Relaxed surfaces of BiTi3Te (P4/nmm)

Miller indices refer to the conventional cell with roughly a = 3.6 Å, c = 16.6 Å. A slab's termination, or an adsorbate's site, needn't be the most stable one. Unless it was free, the lattice is the bulk crystal's, which may come from another functional.

A (001) slab (4 Bi, 4 Te and 12 Ti atoms), relaxed in r2SCAN:
20
Lattice="3.5371 0 0 0 7.0889 0 0 0 29.9551" pbc="T T F"
Te 2.653 2.753 7.343
Te 2.653 6.298 7.343
Ti 0.884 0.983 8.658
Ti 0.884 4.527 8.658
Ti 2.653 2.801 10.205
Ti 2.653 6.346 10.205
Ti 0.884 1.096 11.543
Ti 0.884 4.64 11.543
Bi 2.653 2.861 13.227
Bi 2.653 6.406 13.227
Bi 0.884 1.105 16.728
Bi 0.884 4.65 16.728
Ti 2.653 2.871 18.412
Ti 2.653 6.415 18.412
Ti 0.884 1.165 19.75
Ti 0.884 4.71 19.75
Ti 2.653 2.984 21.297
Ti 2.653 6.528 21.297
Te 0.884 1.213 22.612
Te 0.884 4.757 22.612

A (001) slab (4 Bi, 4 Te and 12 Ti atoms), relaxed in r2SCAN:
20
Lattice="3.5371 0 0 0 7.0889 0 0 0 29.9098" pbc="T T F"
Bi 0.884 0.892 7.361
Bi 0.884 4.436 7.361
Ti 2.653 2.657 9.047
Ti 2.653 6.202 9.047
Ti 0.884 0.948 10.371
Ti 0.884 4.493 10.371
Ti 2.653 2.766 11.927
Ti 2.653 6.31 11.927
Te 0.884 0.995 13.236
Te 0.884 4.539 13.236
Te 2.653 2.761 16.674
Te 2.653 6.305 16.674
Ti 0.884 0.99 17.983
Ti 0.884 4.534 17.983
Ti 2.653 2.807 19.539
Ti 2.653 6.352 19.539
Ti 0.884 1.098 20.863
Ti 0.884 4.643 20.863
Bi 2.653 2.864 22.548
Bi 2.653 6.408 22.548
